Relaxed surfaces of TiGa2 (I41/amd)

Miller indices refer to the conventional cell with roughly a = 3.9 Å, c = 24.3 Å. A slab's termination, or an adsorbate's site, needn't be the most stable one. Unless it was free, the lattice is the bulk crystal's, which may come from another functional.

A (116) slab (32 Ga and 16 Ti atoms), relaxed in RPBE:
48
Lattice="5.6231 0 0 0 14.9583 0 0 0 21.8696" pbc="T T F"
Ga 3.597 5.654 7.148
Ga 2.026 13.134 7.148
Ga 2.18 3.083 7.218
Ga 0.799 5.623 7.19
Ga 3.443 10.562 7.218
Ga 4.824 13.102 7.19
Ga 0.593 0.746 7.319
Ga 5.03 8.225 7.319
Ti 3.421 0.549 7.553
Ti 2.203 8.028 7.553
Ti 4.927 3.255 7.664
Ti 0.696 10.734 7.664
Ga 4.94 1.47 9.715
Ga 0.741 4.102 9.717
Ga 3.493 4.133 9.742
Ti 4.964 6.475 9.748
Ga 0.683 8.949 9.715
Ga 2.13 11.612 9.742
Ga 4.882 11.581 9.717
Ti 0.659 13.955 9.748
Ga 2.142 6.627 9.818
Ga 3.481 14.106 9.818
Ti 2.096 1.704 9.863
Ti 3.527 9.183 9.863
Ti 2.096 4.88 12.007
Ti 3.527 12.359 12.007
Ti 4.964 0.108 12.121
Ga 3.493 2.451 12.128
Ga 3.481 7.436 12.052
Ti 0.659 7.588 12.121
Ga 2.13 9.93 12.128
Ga 2.142 14.915 12.052
Ga 0.741 2.481 12.153
Ga 4.94 5.114 12.155
Ga 4.882 9.961 12.153
Ga 0.683 12.593 12.155
Ti 4.927 3.329 14.206
Ti 0.696 10.808 14.206
Ti 3.421 6.035 14.317
Ti 2.203 13.514 14.317
Ga 0.593 5.838 14.55
Ga 5.03 13.317 14.55
Ga 3.597 0.929 14.722
Ga 0.799 0.961 14.679
Ga 2.18 3.501 14.652
Ga 2.026 8.409 14.722
Ga 4.824 8.44 14.679
Ga 3.443 10.98 14.652

A (116) slab with H added as an adsorbate (32 Ga, 1 H and 16 Ti atoms), relaxed in RPBE with the first 24 atoms held:
49
Lattice="5.6231 0 0 0 14.9583 0 0 0 21.8696" pbc="T T F"
Ga 0.799 5.623 5.94
Ga 3.597 5.654 5.898
Ga 2.026 13.134 5.898
Ga 4.824 13.102 5.94
Ga 2.18 3.083 5.968
Ga 3.443 10.562 5.968
Ga 0.593 0.746 6.069
Ga 5.03 8.225 6.069
Ti 3.421 0.549 6.303
Ti 2.203 8.028 6.303
Ti 4.927 3.255 6.414
Ti 0.696 10.734 6.414
Ga 4.94 1.47 8.465
Ga 0.741 4.102 8.467
Ga 3.493 4.133 8.492
Ti 4.964 6.475 8.498
Ga 0.683 8.949 8.465
Ga 2.13 11.612 8.492
Ga 4.882 11.581 8.467
Ti 0.659 13.955 8.498
Ti 2.096 1.704 8.613
Ga 2.142 6.627 8.568
Ti 3.527 9.183 8.613
Ga 3.481 14.106 8.568
Ti 2.095 4.882 10.757
Ga 3.488 7.437 10.8
Ti 3.527 12.346 10.77
Ga 2.145 14.911 10.805
Ti 4.982 0.115 10.873
Ga 0.742 2.486 10.911
Ga 3.492 2.454 10.868
Ga 4.939 5.112 10.904
Ti 0.669 7.592 10.875
Ga 2.139 9.928 10.867
Ga 4.898 9.966 10.889
Ga 0.685 12.589 10.884
Ti 4.904 3.325 12.955
Ti 0.734 10.808 12.95
Ti 3.424 6.042 13.069
Ti 2.121 13.519 13.091
Ga 4.844 13.43 13.24
Ga 0.593 5.836 13.302
Ga 2.153 3.525 13.398
Ga 4.853 8.426 13.421
Ga 3.488 10.948 13.377
Ga 0.736 0.975 13.457
Ga 3.519 0.992 13.491
Ga 2.055 8.415 13.467
H 0.864 12.406 13.977

A (116) slab with H added as an adsorbate (32 Ga, 1 H and 16 Ti atoms), relaxed in RPBE with the first 24 atoms held:
49
Lattice="5.6231 0 0 0 14.9583 0 0 0 21.8696" pbc="T T F"
Ga 0.799 5.623 5.94
Ga 3.597 5.654 5.898
Ga 2.026 13.134 5.898
Ga 4.824 13.102 5.94
Ga 2.18 3.083 5.968
Ga 3.443 10.562 5.968
Ga 0.593 0.746 6.069
Ga 5.03 8.225 6.069
Ti 3.421 0.549 6.303
Ti 2.203 8.028 6.303
Ti 4.927 3.255 6.414
Ti 0.696 10.734 6.414
Ga 4.94 1.47 8.465
Ga 0.741 4.102 8.467
Ga 3.493 4.133 8.492
Ti 4.964 6.475 8.498
Ga 0.683 8.949 8.465
Ga 2.13 11.612 8.492
Ga 4.882 11.581 8.467
Ti 0.659 13.955 8.498
Ti 2.096 1.704 8.613
Ga 2.142 6.627 8.568
Ti 3.527 9.183 8.613
Ga 3.481 14.106 8.568
Ga 3.497 2.481 10.839
Ti 2.087 4.889 10.752
Ga 3.482 7.441 10.799
Ti 3.56 12.362 10.781
Ga 2.114 14.912 10.806
Ti 4.933 0.107 10.926
Ga 0.739 2.481 10.921
Ga 4.934 5.123 10.896
Ti 0.662 7.593 10.865
Ga 2.147 9.934 10.868
Ga 4.891 9.956 10.891
Ga 0.725 12.576 10.875
Ti 4.89 3.36 12.947
Ti 0.719 10.8 12.931
Ti 3.419 6.042 13.062
Ti 2.227 13.562 13.119
Ga 0.583 5.851 13.309
Ga 5.053 13.228 13.283
Ga 3.477 1.068 13.383
Ga 2.135 3.551 13.403
Ga 4.844 8.435 13.42
Ga 3.457 10.932 13.397
Ga 0.715 0.973 13.452
Ga 2.037 8.402 13.461
H 3.672 13.671 14.341

A (116) slab with N added as an adsorbate (32 Ga, 1 N and 16 Ti atoms), relaxed in RPBE with the first 24 atoms held:
49
Lattice="5.6231 0 0 0 14.9583 0 0 0 21.8696" pbc="T T F"
Ga 0.799 5.623 5.94
Ga 3.597 5.654 5.898
Ga 2.026 13.134 5.898
Ga 4.824 13.102 5.94
Ga 2.18 3.083 5.968
Ga 3.443 10.562 5.968
Ga 0.593 0.746 6.069
Ga 5.03 8.225 6.069
Ti 3.421 0.549 6.303
Ti 2.203 8.028 6.303
Ti 4.927 3.255 6.414
Ti 0.696 10.734 6.414
Ga 4.94 1.47 8.465
Ga 0.741 4.102 8.467
Ga 3.493 4.133 8.492
Ti 4.964 6.475 8.498
Ga 0.683 8.949 8.465
Ga 2.13 11.612 8.492
Ga 4.882 11.581 8.467
Ti 0.659 13.955 8.498
Ti 2.096 1.704 8.613
Ga 2.142 6.627 8.568
Ti 3.527 9.183 8.613
Ga 3.481 14.106 8.568
Ti 2.1 4.866 10.748
Ti 3.549 12.366 10.727
Ti 4.967 0.121 10.839
Ga 3.472 7.438 10.817
Ga 2.141 14.884 10.812
Ga 3.486 2.438 10.876
Ga 0.745 2.473 10.906
Ga 4.943 5.104 10.9
Ti 0.646 7.594 10.871
Ga 2.164 9.932 10.939
Ga 4.935 9.983 10.877
Ga 0.702 12.577 10.928
Ti 4.914 3.303 12.95
Ti 3.427 5.991 13.07
Ti 0.772 10.8 13.137
Ga 4.941 13.425 13.134
Ti 2.14 13.46 13.22
Ga 0.601 5.776 13.302
Ga 2.174 3.49 13.389
Ga 1.983 8.257 13.441
Ga 0.769 0.986 13.471
Ga 3.571 0.952 13.523
Ga 4.816 8.331 13.509
Ga 3.704 10.985 13.5
N 2.003 11.794 14.136

A (116) slab with N added as an adsorbate (32 Ga, 1 N and 16 Ti atoms), relaxed in RPBE with the first 24 atoms held:
49
Lattice="5.6231 0 0 0 14.9583 0 0 0 21.8696" pbc="T T F"
Ga 0.799 5.623 5.94
Ga 3.597 5.654 5.898
Ga 2.026 13.134 5.898
Ga 4.824 13.102 5.94
Ga 2.18 3.083 5.968
Ga 3.443 10.562 5.968
Ga 0.593 0.746 6.069
Ga 5.03 8.225 6.069
Ti 3.421 0.549 6.303
Ti 2.203 8.028 6.303
Ti 4.927 3.255 6.414
Ti 0.696 10.734 6.414
Ga 4.94 1.47 8.465
Ga 0.741 4.102 8.467
Ga 3.493 4.133 8.492
Ti 4.964 6.475 8.498
Ga 0.683 8.949 8.465
Ga 2.13 11.612 8.492
Ga 4.882 11.581 8.467
Ti 0.659 13.955 8.498
Ti 2.096 1.704 8.613
Ga 2.142 6.627 8.568
Ti 3.527 9.183 8.613
Ga 3.481 14.106 8.568
Ti 2.104 4.859 10.757
Ga 3.465 7.414 10.81
Ti 3.527 12.367 10.753
Ga 2.143 14.932 10.809
Ti 4.964 0.125 10.875
Ga 0.739 2.476 10.885
Ga 3.522 2.456 10.865
Ga 4.957 5.101 10.876
Ti 0.624 7.591 10.9
Ga 2.143 9.918 10.886
Ga 4.893 9.986 10.891
Ga 0.69 12.6 10.898
Ti 0.729 10.834 12.95
Ti 4.96 3.358 13.071
Ti 2.208 13.524 13.069
Ti 3.645 6.105 13.217
Ga 2.179 3.344 13.254
Ga 0.912 5.941 13.304
Ga 5.036 13.31 13.3
Ga 4.86 8.584 13.401
Ga 3.473 11.036 13.404
Ga 0.791 0.893 13.495
Ga 3.618 0.891 13.517
Ga 2.077 8.51 13.616
N 4.886 4.987 14.05
